Relaxed surfaces of Co2ZrGe (Fm-3m)

Miller indices refer to the conventional cell with roughly a = 6.0 Å. A slab's termination, or an adsorbate's site, needn't be the most stable one. Unless it was free, the lattice is the bulk crystal's, which may come from another functional.

A (210) slab (32 Co, 16 Ge and 16 Zr atoms, net moment 37.7 μB), relaxed in r2SCAN:
64
Lattice="6.036 0 0 0 13.4969 0 0 0 25.7975" pbc="T T F"
Zr 0 0.145 7.553
Ge 3.018 13.439 7.651
Co 1.309 4.931 8.328
Co 4.727 4.931 8.328
Co 1.479 11.521 8.255
Co 4.557 11.521 8.255
Zr 3.018 2.728 8.68
Zr 0 9.328 8.757
Ge 3.018 9.518 8.776
Ge 0 2.806 8.869
Co 1.764 7.252 9.197
Co 4.272 7.252 9.197
Co 1.488 0.701 9.505
Co 4.548 0.701 9.505
Ge 3.018 5.316 10.188
Ge 0 12.15 10.189
Zr 0 5.487 10.312
Zr 3.018 12.14 10.256
Co 1.57 3.347 10.798
Co 4.466 3.347 10.798
Co 1.444 10.095 10.797
Co 4.592 10.095 10.797
Zr 3.018 8.048 11.427
Ge 3.018 1.354 11.532
Ge 0 8.115 11.548
Zr 0 1.375 11.555
Co 1.485 12.838 12.234
Co 4.551 12.838 12.234
Co 1.517 6.092 12.334
Co 4.519 6.092 12.334
Zr 3.018 4.046 12.91
Ge 0 4.071 12.928
Zr 0 10.801 12.888
Ge 3.018 10.776 12.869
Co 1.501 8.755 13.463
Co 4.535 8.755 13.463
Co 1.533 2.008 13.563
Co 4.503 2.008 13.563
Ge 3.018 6.732 14.249
Zr 3.018 13.472 14.242
Ge 0 13.492 14.266
Zr 0 6.799 14.37
Co 1.574 4.751 15
Co 4.462 4.751 15
Co 1.448 11.5 15
Co 4.588 11.5 15
Zr 0 2.706 15.542
Zr 3.018 9.36 15.485
Ge 3.018 2.696 15.608
Ge 0 9.53 15.609
Co 1.53 0.649 16.292
Co 4.506 0.649 16.292
Co 1.254 7.594 16.6
Co 4.782 7.594 16.6
Ge 3.018 12.041 16.928
Ge 0 5.329 17.021
Zr 3.018 5.518 17.041
Zr 0 12.118 17.117
Co 1.539 3.325 17.543
Co 4.497 3.325 17.543
Co 1.709 9.915 17.47
Co 4.327 9.915 17.47
Ge 0 1.407 18.146
Zr 3.018 1.204 18.244
